Relaxed structures: Al3Zn on amorphous Al2O3

The learned potential PET-MAD made the oxide and the electrode by melting and quenching. DFT then relaxed the atoms toward forces of 0.1 eV/Å.

A periodic stack of oxide and electrode (Al114O87Zn19), relaxed in r2SCAN:
220
Lattice="10.5 0 0 0 10.5 0 0 0 27.3797" pbc="T T T"
Al 10.066 3.421 0.353
O 1.904 6.054 0.454
O 6.883 6.157 0.57
Al 0.276 6.451 0.656
O 9.18 1.95 0.981
O 6.637 3.52 1.045
O 4.535 1.718 1.105
O 1.381 3.299 1.056
O 4.09 4.616 1.063
Al 7.37 1.859 1.192
O 9.944 5.011 1.305
O 2.435 9.566 1.319
Al 4.996 10.417 1.388
O 6.744 0.194 1.47
Al 10.012 0.433 1.483
O 5.563 8.496 1.544
Al 7.451 9.098 1.703
Al 5.026 3.283 1.752
Al 2.793 5.537 1.835
O 0.256 7.719 1.921
O 0.942 1.095 2.197
Al 7.015 6.066 2.347
Al 1.821 8.349 2.387
O 9.071 9.712 2.403
O 3.088 7.174 2.569
O 7.835 7.601 2.689
Al 1.423 2.875 2.797
Al 2.425 0.349 2.879
Al 4.743 7.659 2.949
O 7.532 2.02 3.021
Al 9.629 4.795 3.027
O 4.198 10.46 2.986
O 7.9 4.746 3.092
O 5.469 6.077 3.143
Al 9.488 7.981 3.209
O 2.156 4.652 3.266
O 5.326 3.426 3.458
O 10.388 3.334 3.618
O 2.476 1.887 3.845
O 1.609 9.479 3.762
O 9.959 6.255 3.853
Al 7.109 3.46 4.072
Al 7.992 1.01 4.41
O 4.867 8.498 4.496
Al 4.836 4.741 4.566
Al 4.972 10.284 4.596
O 9.772 0.691 4.729
O 6.636 0.085 4.804
O 9.953 8.392 4.925
Al 10.027 2.432 5.136
Al 2.338 5.074 5.07
O 3.776 6.13 5.095
Al 0.404 9.851 5.06
O 8.278 2.656 5.254
O 6.414 4.635 5.321
O 3.489 3.763 5.446
Al 2.823 2.13 5.63
Al 10.088 6.689 5.557
O 3.754 0.501 5.692
Al 4.528 7.49 5.906
O 1.019 2.642 6.036
O 1.048 5.776 6.052
O 8.692 6.221 6.457
O 1.239 10.134 6.551
Al 7.029 5.585 6.652
O 6.008 7.071 6.742
O 3.448 8.389 6.92
Al 2.999 10.132 7.13
Al 0.856 2.588 7.916
Zn 6.643 10.367 8.049
Al 1.168 5.608 8.051
Al 0.398 0.022 8.211
Al 8.912 6.43 8.392
Al 6.48 7.885 8.363
Al 3.153 7.491 8.56
Al 8.69 1.569 8.717
Al 3.31 1.967 8.669
Al 6.976 4.171 8.728
Al 4.144 4.936 8.745
Zn 8.762 9.141 8.659
Zn 9.678 4.098 9.017
Zn 5.898 1.943 9.057
Al 0.53 7.992 9.186
Al 2.597 9.874 9.776
Zn 2.058 3.999 9.937
Al 6.555 6.079 10.495
Al 4.858 8.416 10.542
Al 7.164 10.344 10.691
Al 4.492 0.927 11.137
Al 1.799 1.693 11.211
Al 7.924 3.669 11.172
Al 0.857 6.169 11.168
Al 9.007 7.921 11.166
Al 9.447 1.305 11.408
Al 3.846 5.707 11.436
Zn 0.056 3.702 11.665
Zn 0.677 9.777 11.767
Al 2.678 8.039 12.304
Al 6.592 1.88 12.628
Al 3.968 3.219 12.575
Al 6.718 7.499 12.716
Al 9.003 5.62 12.777
Zn 6.134 4.8 12.87
Al 5.358 9.769 13.042
Al 8.386 9.865 13.117
Al 2.859 0.38 13.484
Al 1.931 5.147 13.552
Al 0.186 7.877 13.692
Al 0.087 0.614 14.27
Al 10.322 3.294 14.382
Zn 8.131 7.029 14.913
Al 8.042 1.487 15.025
Al 2.607 2.717 14.956
Zn 5.368 6.696 15.038
Al 2.617 7.455 14.964
Zn 5.267 3.952 15.121
Al 5.175 1.339 15.162
Al 7.867 4.293 15.275
Zn 4.293 9.33 15.519
Al 6.843 9.358 15.495
Al 10.374 5.78 15.61
Zn 3.131 5.134 15.898
Al 1.782 9.892 15.885
Al 9.564 9.059 15.987
Zn 1.026 3.322 17.067
Al 9.893 1.244 17.217
Zn 1.124 7.753 17.248
Zn 5.243 5.32 17.459
Al 8.067 6.386 17.524
Zn 5.18 2.708 17.636
Al 2.875 1.219 17.692
Al 5.4 0.081 17.848
Al 5.658 7.879 17.768
Zn 9.141 3.735 17.901
Zn 7.484 1.735 17.98
Al 3.145 6.549 18.158
Al 7.93 9.614 18.198
Al 0.413 5.552 18.422
Al 3.039 3.821 18.505
Al 0.869 10.038 18.5
Al 6.918 4.265 18.882
Al 3.367 9.1 18.942
Al 9.725 7.949 19.079
O 2.821 3.739 20.301
O 7.141 4.828 20.619
Al 2.798 5.567 20.57
Al 9.031 4.231 20.659
O 3.755 8.761 20.725
O 9.589 8.01 20.956
O 6.85 10.037 21.001
O 8.398 2.501 21.088
O 6.334 7.567 21.054
Al 7.888 8.524 21.119
O 0.191 3.447 21.188
Al 5.377 9.102 21.308
O 0.939 1.168 21.536
Al 1.909 2.829 21.497
Al 5.984 5.875 21.473
O 1.821 6.848 21.469
Al 7.324 1.172 21.58
O 4.223 5.665 21.675
Al 9.867 1.884 21.924
O 9.66 5.473 22.004
Al 0.106 6.974 21.957
Al 3.054 8.03 22.245
O 5.901 1.689 22.328
O 8.837 0.462 22.437
O 3.001 1.764 22.627
O 1.995 4.322 22.755
Al 1.816 0.478 22.863
Al 0.215 4.324 22.941
O 1.924 9.226 22.858
O 7.848 8.404 22.988
O 4.804 9.232 22.96
Al 4.574 2.061 23.304
O 6.398 5.843 23.25
O 10.125 2.733 23.468
Al 3.424 5.154 23.453
O 4.682 3.804 23.663
O 3.402 7.022 23.688
O 0.258 7.351 23.739
Al 8.511 9.867 23.742
Al 6.964 7.312 24.087
Al 6.263 4.358 24.235
O 0.968 0.282 24.413
O 7.534 3.168 24.397
Al 0.945 8.933 24.365
O 7.08 0.041 24.482
Al 5.453 9.851 24.457
O 10.222 4.863 24.605
O 4.694 0.995 24.787
O 9.617 9.204 24.942
Al 9.407 3.272 25.028
Al 9.754 6.472 24.975
Al 7.393 1.59 25.24
O 8.053 6.6 25.196
O 5.929 8.268 25.244
O 3.054 5.3 25.299
O 9.093 1.442 25.452
Al 3.247 7.075 25.469
O 2.22 8.58 25.735
Al 0.219 0.907 25.911
O 5.872 4.668 25.942
O 0.453 2.794 26.21
O 3.686 3.015 26.413
Al 4.741 1.524 26.581
O 8.736 3.988 26.637
Al 4.182 4.85 26.6
O 10.151 7.213 26.599
Al 9.259 8.776 26.619
O 1.95 0.883 26.704
O 6.527 1.688 26.726
O 4.457 6.824 26.762
Al 2.077 2.62 26.954
Al 6.083 7.609 27.048
Al 2.68 9.824 26.984
O 4.424 10.205 27.021
Al 7.177 4.613 27.126
O 10.197 10.162 27.255
O 7.685 8.614 27.364

A periodic stack of oxide and electrode (Al114O87Zn19), relaxed in r2SCAN:
220
Lattice="10.5 0 0 0 10.5 0 0 0 28.0815" pbc="T T T"
Al 2.775 6.168 0.243
O 6.114 3.891 0.27
O 8.956 4.777 0.262
O 6.406 6.395 0.418
Al 0.202 0.769 0.548
Al 5.618 2.201 0.499
O 2.716 4.457 0.55
O 3.871 1.729 0.663
Al 3.414 10.47 0.804
O 1.602 10.131 0.897
Al 2.553 2.871 1.014
O 0.923 6.412 0.954
Al 1.047 8.229 1.091
Al 7.405 5.131 1.2
Al 5.589 7.885 1.178
O 9.668 8.572 1.341
Al 10.065 5.517 1.47
O 4.019 6.904 1.537
O 4.841 9.687 1.546
O 10.016 1.454 1.995
O 6.11 1.673 2.106
O 8.623 6.339 2.205
Al 6.176 10.408 2.634
O 2.183 2.597 2.732
O 0.152 4.398 2.68
O 6.543 8.017 2.66
O 1.872 8.08 2.709
Al 8.427 8.337 2.747
O 7.17 4.457 2.8
O 7.959 10.116 2.768
Al 0.391 2.668 2.913
Al 3.207 6.86 3.15
Al 6.448 2.95 3.338
Al 9.058 0.766 3.695
O 2.599 5.274 3.662
Al 7.989 5.799 3.898
O 7.763 2.076 4.071
O 4.864 3.28 4.135
Al 2.967 3.485 4.165
Al 1.081 8.627 4.161
O 10.246 9.755 4.189
O 5.578 9.952 4.193
Al 0.742 5.222 4.298
O 10.341 1.924 4.353
O 8.465 7.61 4.359
Al 5.886 7.97 4.402
O 4.093 7.627 4.515
O 6.367 6.205 4.707
O 9.43 5.141 4.769
O 0.855 6.974 4.897
O 1.413 3.781 5.188
O 2.205 9.399 5.239
O 3.28 1.967 5.504
O 8.613 0.508 5.772
Al 7.901 2.194 5.89
Al 0.428 2.466 5.914
Al 4.88 2.678 5.866
Al 5.829 10.273 5.906
O 7.306 3.948 5.994
O 6.648 8.687 6.006
Al 10.098 10.159 5.996
Al 2.669 0.411 6.111
Al 8.172 7.824 6.117
Al 3.441 8.279 6.135
O 6.154 1.496 6.205
Al 6.255 5.396 6.335
O 0.926 0.814 6.449
Al 8.948 4.764 6.462
O 4.179 9.946 6.535
O 9.443 3.018 6.659
O 4.855 4.208 6.728
Al 0.512 7.158 6.656
O 9.78 8.489 6.65
O 7.899 6.231 6.823
O 2.045 7.758 7.218
O 10.468 5.594 7.263
Al 4.884 6.98 8.365
Al 4.728 4.183 8.554
Al 0.535 4.84 8.82
Al 2.485 7.958 9.005
Zn 4.507 9.572 9.184
Al 2.331 2.991 9.257
Al 4.519 1.625 9.438
Al 2.041 0.289 9.494
Zn 10.353 2.439 9.603
Zn 2.941 5.539 9.577
Al 9.471 0.074 9.734
Al 6.905 3.04 9.656
Al 6.846 0.267 9.85
Zn 6.64 5.722 9.825
Zn 6.566 8.243 9.893
Zn 0.634 8.825 10.447
Al 9.003 4.735 10.478
Al 8.855 7.612 10.898
Al 0.948 6.267 11.015
Zn 2.934 1.998 11.611
Al 8.612 2.067 11.646
Al 4.161 5.496 11.761
Al 5.688 1.771 12.018
Zn 5.246 9.572 12.051
Al 2.525 9.86 12.145
Al 0.632 3.438 12.175
Al 6.653 4.36 12.295
Al 6.387 7.147 12.331
Al 10.079 10.252 12.499
Zn 7.544 0.137 13.122
Al 9.175 5.544 13.151
Al 0.859 7.933 13.256
Al 2.033 5.461 13.396
Al 3.767 7.733 13.39
Zn 1.463 1.338 13.573
Al 4.097 3.389 13.563
Al 8.655 8.217 13.655
Zn 9.464 2.288 14.084
Zn 6.099 8.595 14.544
Al 5.15 0.636 14.638
Al 6.854 2.897 14.688
Al 6.099 5.752 14.705
Zn 0.346 4.435 15.091
Al 2.371 9.68 15.105
Al 3.099 2.03 15.846
Al 3.554 4.921 15.839
Al 1.478 6.815 15.819
Al 10.192 9.004 15.847
Al 9.131 6.386 15.907
Al 8.19 0.645 16.028
Al 0.445 1.234 16.02
Al 4.066 7.681 16.238
Al 9.014 3.395 16.533
Zn 6.761 7.176 16.833
Zn 6.083 9.654 16.801
Zn 5.697 1.704 16.965
Al 6.344 4.318 16.963
Al 1.243 4.241 17.557
Al 3.032 10.171 17.717
Al 8.967 8.097 18.296
Zn 1.915 1.826 18.41
Al 3.897 3.57 18.357
Al 1.218 7.924 18.358
Zn 7.832 2.155 18.534
Al 0.067 10.471 18.472
Zn 5 6.039 18.569
Al 5.391 0.075 19.159
Al 10.153 2.812 19.236
Al 10.103 5.75 19.156
Al 7.589 4.815 19.27
Al 6.569 8.123 19.346
Al 3.74 8.233 19.25
Al 2.441 5.669 19.493
Al 8.095 10.359 19.676
Al 5.749 2.575 19.937
O 0.115 2.659 21.072
O 6.577 7.605 21.149
O 3.492 8.559 21.07
O 2.245 5.064 21.275
O 8.717 10.451 21.393
Al 10.174 1.002 21.542
Al 6.201 4.961 21.453
Al 0.446 6.448 21.64
O 0.578 9.958 21.554
O 5.707 3.186 21.676
Al 4.924 7.768 21.797
O 9.481 7.434 21.932
Al 2.072 9.165 21.94
Al 1.06 3.839 21.957
O 4.725 5.939 21.991
Al 7.786 7.174 22.347
Al 9.473 9.158 22.434
Al 3.511 4.756 22.643
O 1.617 7.538 22.564
O 2.384 3.239 22.913
O 0.211 5.072 22.98
O 7.209 5.608 22.95
O 5.177 8.987 23.045
O 6.831 0.853 23.068
Al 5.742 2.306 23.268
O 9.975 1.325 23.36
O 7.884 8.614 23.356
O 2.41 10.17 23.383
O 4.609 3.775 23.846
Al 8.274 1.519 23.933
Al 6.712 9.782 23.921
O 4.386 1.236 23.978
O 10.291 9.335 23.989
O 7.297 3.031 24.067
Al 4.087 9.886 24.13
O 3.07 5.707 24.158
Al 2.214 7.21 24.193
Al 0.897 0.229 24.337
Al 3.15 2.447 24.296
Al 7.252 4.731 24.499
Al 10.476 5.355 24.707
O 3.214 8.41 25.014
O 1.641 1.679 25.072
O 0.684 6.938 25.072
O 8.024 0.309 25.211
Al 4.12 4.849 25.342
O 8.787 5.165 25.289
O 5.574 9.749 25.297
Al 10.329 8.476 25.514
O 5.963 5.04 25.691
O 3.189 3.401 25.875
O 1.061 9.723 26.01
O 0.473 4.252 26.059
Al 1.569 2.891 26.372
O 8.791 2.602 26.535
Al 2.577 8.999 26.54
Al 9.291 4.184 26.725
O 9.161 8.051 26.651
Al 8.095 1.095 26.763
O 3.97 5.865 26.913
Al 5.67 9.994 26.994
O 3.875 9.986 27.234
O 6.385 1.101 27.405
Al 5.567 5.322 27.401
O 9.215 0.16 27.789
O 2.237 7.867 27.791
O 1.229 2.172 27.988
O 6.753 8.954 28.018
Al 8.613 8.959 27.971

A periodic stack of oxide and electrode (Al114O87Zn19), relaxed in r2SCAN:
220
Lattice="10.5 0 0 0 10.5 0 0 0 27.8495" pbc="T T T"
O 0.086 7.331 0.136
O 4.941 2.333 0.286
O 7.158 3.999 0.393
O 4.348 5.223 0.419
Al 6.23 8.538 0.456
O 6.105 10.228 0.481
O 0.73 1.573 0.679
Al 1.04 3.317 0.717
Al 5.5 3.951 0.802
O 7.897 8.066 0.887
Al 2.775 5.185 1.211
O 4.784 7.803 1.152
Al 5.995 1.199 1.291
O 0.766 9.541 1.254
Al 8.329 3.408 1.497
O 10.085 3.903 1.538
O 2.53 3.522 1.769
O 7.699 1.721 1.883
Al 0.629 7.828 1.899
O 1.902 6.497 1.963
Al 1.024 0.548 2.14
O 9.626 6.903 2.499
O 5.292 3.886 2.583
Al 8.019 7.645 2.738
O 2.584 0.913 2.814
O 4.998 1.306 2.753
O 6.489 6.636 2.805
Al 3.63 2.62 2.872
O 8.21 4.472 2.921
Al 9.86 5.177 2.892
Al 4.873 7.414 2.863
Al 8.386 0.645 3.137
O 10.169 0.798 3.24
O 7.881 9.431 3.203
Al 6.548 4.919 3.365
Al 3.984 0.111 3.573
O 3.877 6.135 3.579
O 1.225 8.102 3.729
Al 2.085 6.471 3.791
O 4.576 8.954 3.762
O 0.674 5.305 4.057
O 3.025 3.096 4.493
O 8.052 7.384 4.713
O 8.248 1.08 4.861
Al 7.966 9.101 5.013
Al 10.169 0.756 5.093
O 6.816 4.833 5.051
O 4.044 0.685 5.212
Al 0.669 8.756 5.296
O 9.598 9.559 5.367
Al 4.126 5.875 5.531
O 1.33 10.415 5.469
O 2.406 6.278 5.558
Al 5.02 8.844 5.593
O 0.067 2.366 5.672
O 5.287 7.146 5.698
Al 4.199 2.509 5.815
Al 1.714 3.037 5.807
O 6.536 9.79 5.781
Al 0.647 5.803 5.915
Al 7.821 6.09 5.916
O 9.384 5.223 6.017
O 5.886 2.264 6.161
Al 7.159 1.061 6.32
O 4.565 4.315 6.26
Al 2.757 0.266 6.476
O 0.33 7.491 6.481
Al 6.387 3.976 6.572
O 3.572 9.127 6.567
O 2.774 2.054 6.817
Al 9.775 3.644 6.808
O 1.05 4.322 6.775
O 8.078 2.923 6.978
O 6.997 5.473 7.417
Al 9.746 7.845 7.974
Al 3.428 8.806 8.318
Al 8.22 2.307 8.708
Al 7.638 6.395 8.829
Zn 9.709 10.192 8.968
Al 7.043 10.482 8.979
Zn 1.837 0.062 9.091
Zn 0.261 1.946 9.259
Zn 5.73 8.306 9.407
Zn 1.355 8.19 9.712
Al 9.774 4.149 9.841
Zn 1.787 4.789 9.833
Al 3.576 6.728 9.794
Zn 5.86 2.135 9.935
Al 2.754 2.298 10.018
Al 4.401 0.064 10.068
Zn 7.188 4.214 10.236
Al 4.41 4.292 10.164
Al 10.061 6.64 10.381
Al 8.211 8.682 10.707
Al 6.08 6.338 11.133
Al 8.634 1.246 11.277
Al 0.438 10.045 11.567
Zn 0.517 2.496 11.891
Al 4.326 8.441 11.939
Al 6.119 0.341 12.389
Al 3.041 0.771 12.441
Al 2.497 6.321 12.536
Al 6.734 3.027 12.589
Zn 2.739 3.636 12.565
Zn 0.174 5.006 12.737
Zn 0 7.634 12.778
Al 6.861 8.034 13.061
Al 7.906 5.459 13.172
Al 4.881 5.214 13.44
Al 8.787 9.959 13.406
Al 2.185 8.87 13.519
Al 9.227 3.008 13.673
Al 4.569 2.359 14.022
Al 0.67 0.942 14.075
Al 4.842 9.422 14.549
Zn 8.924 7.713 14.919
Al 7.263 1.553 15.132
Al 1.767 4.994 15.153
Zn 3.422 7.061 15.382
Al 6.085 6.971 15.474
Al 9.568 5.11 15.586
Al 6.886 4.296 15.725
Al 2.257 2.359 15.85
Zn 0.877 7.519 15.846
Al 2.437 10.018 15.984
Zn 9.919 2.326 16.135
Al 9.986 9.931 16.058
Al 4.216 4.307 16.222
Al 4.748 1.059 16.325
Al 7.223 9.559 16.316
Zn 8.034 7.032 17.274
Al 4.729 8.762 17.283
Al 6.95 2.237 17.862
Al 0.55 4.524 17.864
Al 3.607 6.401 17.943
Zn 8.052 4.59 18.09
Al 8.822 0.184 18.497
Al 1.326 1.977 18.508
Al 0.79 9.488 18.472
Al 3.22 0.054 18.666
Zn 4.353 2.323 18.656
Al 5.493 4.64 18.774
Al 6.054 10.349 19.112
Al 9.368 2.74 19.178
Al 2.787 4.289 19.331
Al 9.489 6.252 19.262
Al 1.483 7.089 19.342
Al 5.615 7.335 19.509
Al 8.108 8.447 19.751
Al 7.427 4.238 20.74
O 8.945 3.267 20.932
O 5.869 10.401 21.015
O 4.631 7.601 21.071
O 2.581 4.818 21.156
O 1.907 7.292 21.172
O 3.045 10.019 21.639
O 0.901 2.374 21.719
O 6.356 2.852 21.665
Al 3.538 6.28 21.668
Al 1.617 8.947 21.655
Al 4.673 9.272 21.707
O 0.487 10.31 21.703
Al 9.002 6.636 21.812
O 8.66 8.424 21.775
Al 6.761 1.125 21.923
O 8.518 0.915 22.085
Al 2.063 0.989 22.067
O 3.353 2.354 22.054
Al 9.695 2.298 22.166
Al 2.047 3.582 22.23
O 7.673 5.453 22.16
Al 4.791 3.272 22.399
O 4.923 5.065 22.408
Al 9.388 9.895 22.392
O 10.084 6.387 23.305
Al 6.445 5.209 23.402
O 3.058 6.703 23.384
O 4.963 8.905 23.384
O 6.092 0.907 23.53
O 1.286 8.698 23.457
Al 1.307 6.977 23.694
O 1.814 0.922 23.855
O 9.974 2.69 23.868
O 1.987 3.886 23.989
O 4.742 3.27 24.242
O 9.563 10.038 24.18
O 7.138 3.785 24.313
O 6.181 6.726 24.293
Al 4.398 7.368 24.383
Al 0.829 10.094 24.578
Al 5.406 10.069 24.691
Al 6.151 2.203 24.782
Al 1.226 2.348 24.825
Al 8.696 3.201 24.988
Al 3.441 4.157 25.09
Al 9.735 6.041 25.078
O 7.038 9.443 25.292
O 0.936 6.484 25.379
O 7.841 1.704 25.534
Al 7.043 7.678 25.488
Al 8.495 0.035 25.551
O 4.046 5.798 25.632
O 4.207 8.77 25.6
O 5.066 1.031 25.723
O 9.44 4.522 25.783
O 0.375 1.219 25.898
O 8.711 7.296 25.901
O 2.779 2.8 26.124
O 1.261 9.331 26.121
Al 2.897 9.108 26.726
Al 3.855 1.555 26.884
O 6.056 7.402 26.906
O 9.325 9.898 27.025
Al 1.318 6.498 27.075
Al 0.605 0.134 27.32
Al 4.454 6.684 27.257
O 2.802 7.422 27.346
O 2.919 0.197 27.448
Al 9.15 8.176 27.477
O 1.583 4.858 27.727

A periodic stack of oxide and electrode (Al114O87Zn19), relaxed in r2SCAN:
220
Lattice="10.5 0 0 0 10.5 0 0 0 28.6984" pbc="T T T"
Al 1.715 8.363 0.043
O 7.86 9.929 0
O 4.548 2.96 0.2
Al 3.655 1.44 0.251
O 5.636 7.666 0.443
O 5.044 0.161 0.603
Al 9.302 5.501 0.554
Al 2.065 5.741 0.615
Al 9.751 9.845 0.551
Al 4.458 8.997 0.712
Al 6.097 3.427 0.836
O 8.745 3.791 0.797
Al 6.736 0.303 1.004
O 9.786 1.026 1.017
O 1.087 9.71 0.974
O 7.075 2.002 1.143
O 8.112 6.553 1.087
O 0.406 5.351 1.201
O 2.479 7.328 1.366
Al 1.149 1.065 1.538
Al 6.505 6.558 1.605
O 5.687 4.937 1.794
Al 8.897 2.317 1.853
O 9.487 8.805 1.952
O 3 1.481 2.066
O 2.566 4.768 2.228
O 4.045 9.116 2.45
O 0.346 2.666 2.491
O 6.843 9.923 2.588
Al 0.846 4.386 2.66
Al 4.196 4.992 2.877
Al 3.039 7.74 2.963
Al 8.072 8.639 2.982
O 6.852 7.357 3.156
O 0.799 0.287 3.261
Al 0.239 9.125 3.251
O 8.242 2.04 3.446
O 4.314 6.636 3.478
Al 5.26 9.871 3.498
Al 3.634 2.116 3.585
O 1.528 7.994 3.844
O 5.13 1.1 3.866
O 4.457 3.678 4.002
Al 0.565 1.803 4.107
O 10.463 4.696 4.084
O 9.273 8.821 4.306
Al 6.871 1.581 4.407
O 2.15 2.564 4.562
Al 5.858 7.188 4.638
O 5.228 8.827 4.881
O 7.307 0.231 5.467
O 2.267 5.689 5.47
O 5.766 5.662 5.483
O 10.233 1.402 5.559
O 6.547 2.843 5.581
Al 1.483 7.244 5.565
Al 5.213 4.013 5.735
Al 10.052 5.025 5.724
Al 2.237 3.985 5.787
O 7.453 7.419 5.808
O 10.269 6.78 5.936
Al 9.059 8.079 5.898
Al 8.828 0.514 6.233
O 8.457 4.774 6.435
O 1.684 8.659 6.5
O 3.743 3.5 6.618
O 0.625 3.781 6.584
Zn 5.722 9.603 6.657
Al 7.031 5.989 6.847
O 9.469 9.502 6.89
Al 7.596 3.299 6.957
Al 0.045 2.216 7.22
O 8.721 1.998 7.331
O 6.244 4.35 7.498
Al 0.679 9.457 7.651
O 0.9 0.774 7.818
Al 3.8 2.903 8.379
Al 5.344 7.679 8.531
Al 4.58 0.2 8.587
Al 3.443 5.885 9.092
Al 2.046 0.997 9.236
Al 5.783 4.707 9.264
Al 7.797 6.619 9.584
Al 10.454 7.809 9.633
Al 2.882 8.729 9.62
Zn 5.909 2.053 9.766
Al 1.78 3.854 9.755
Al 8.038 0.869 10.368
Al 10.098 2.596 10.396
Zn 7.779 3.748 10.45
Zn 8.331 8.864 10.751
Zn 0.088 10.328 10.804
Al 1.805 6.536 11.003
Al 9.771 5.345 11.065
Al 5.729 8.295 11.066
Zn 4.441 0.362 11.156
Al 4.136 3.303 11.3
Zn 4.334 5.988 11.654
Al 1.936 1.575 11.959
Al 2.599 9.161 12.396
Zn 1.379 4.161 12.469
Zn 8.063 6.784 12.522
Al 6.911 2.034 12.62
Al 10.384 8.059 12.598
Zn 6.625 4.678 12.671
Al 9.937 2.29 13.145
Al 8.404 10.136 13.149
Zn 5.598 9.847 13.205
Al 4.281 1.686 13.504
Al 2.407 6.591 13.583
Al 5.682 7.054 13.636
Zn 3.964 4.431 13.747
Al 0.569 10.402 13.721
Al 10.094 5.534 13.927
Zn 8.115 3.53 14.567
Al 1.896 2.192 14.828
Al 3.57 8.696 15.012
Al 8.373 7.466 15.079
Zn 6.198 1.92 15.263
Al 6.022 4.818 15.493
Al 6.83 9.783 15.533
Al 0.875 7.628 15.686
Al 1.942 4.945 15.754
Zn 9.5 9.628 15.865
Al 10.258 3.347 15.98
Zn 4.047 3.213 16.119
Al 4.236 0.532 16.312
Al 1.545 10.338 16.279
Al 8.429 1.429 16.385
Al 5.654 7.464 16.402
Al 8.432 5.303 16.556
Al 3.937 5.508 17.605
Al 3.101 8.374 17.83
Al 9.628 7.513 17.919
Al 6.737 3.457 17.962
Al 1.17 2.071 18.101
Al 10.365 4.581 18.424
Al 7.259 8.759 18.387
Zn 1.539 6.458 18.482
Al 9.744 10.379 18.526
Al 4.294 2.036 18.752
Al 6.984 0.911 19.025
Zn 4.902 9.932 19.003
Al 9.094 2.382 19.077
Al 7.53 5.951 19.145
Zn 2.454 0.124 19.154
Al 5.167 7.264 19.267
Al 2.425 4.099 19.453
Al 0.954 8.649 19.648
Al 5.15 4.487 19.759
O 8.531 5.789 20.614
O 2.206 4.017 21.23
Al 9.473 4.286 21.17
O 0.369 8.245 21.346
Al 9.577 6.966 21.429
O 10.339 2.712 21.684
O 0.075 5.543 21.917
Al 1.523 2.664 22.209
Al 4.905 5.076 22.233
O 6.415 6.003 22.425
O 8.391 0.499 22.513
O 1.926 1.025 22.479
O 8.254 3.71 22.481
Al 1.779 5.322 22.508
O 8.456 7.863 22.471
Al 9.019 2.071 22.661
O 3.479 5.968 22.837
Al 1.058 8.607 22.929
O 2.719 9.085 23.147
Al 8.677 9.486 23.235
Al 7.189 4.737 23.399
Al 6.936 7.349 23.457
Al 3.081 0.405 23.592
O 1.609 3.853 23.614
O 5.622 3.918 23.582
O 1.401 6.932 23.61
Al 3.419 7.528 23.888
O 5.199 7.794 23.928
O 10.349 9.393 23.944
O 3.584 2.1 24.166
O 7.27 9.033 24.241
O 9.477 2.12 24.373
O 7.662 6.005 24.601
Al 5.177 2.631 24.763
O 4.229 10.235 24.789
Al 5.652 9.239 24.857
Al 2.663 3.557 25.074
Al 0.813 6.204 25.133
O 6.608 1.74 25.193
O 10.046 4.973 25.227
Al 8.264 1.437 25.517
Al 10.263 3.258 25.474
O 2.273 5.317 25.616
O 10.165 7.463 25.679
O 3.085 7.851 25.679
Al 10.483 9.303 25.806
O 1.354 2.648 25.999
O 4.263 3.56 26.002
Al 8.797 6.299 25.987
O 8.823 10.303 25.953
O 1.517 10.187 26.141
Al 3.547 9.603 26.44
O 5.446 9 26.608
O 8.951 2.663 26.678
Al 3.061 6.39 26.82
O 4.918 6.119 26.879
O 7.644 7.547 26.856
Al 1.884 1.244 26.95
O 3.586 0.829 27.172
Al 8.29 9.144 27.21
Al 5.925 7.45 27.321
Al 4.68 4.329 27.523
O 8.998 5.332 27.502
O 10.037 9.028 27.686
Al 8.216 3.777 27.769
O 1.549 6.864 27.829
O 6.504 4.087 27.917
O 3.273 8.912 28.133
O 3.201 5.079 28.186
O 1.784 1.643 28.652
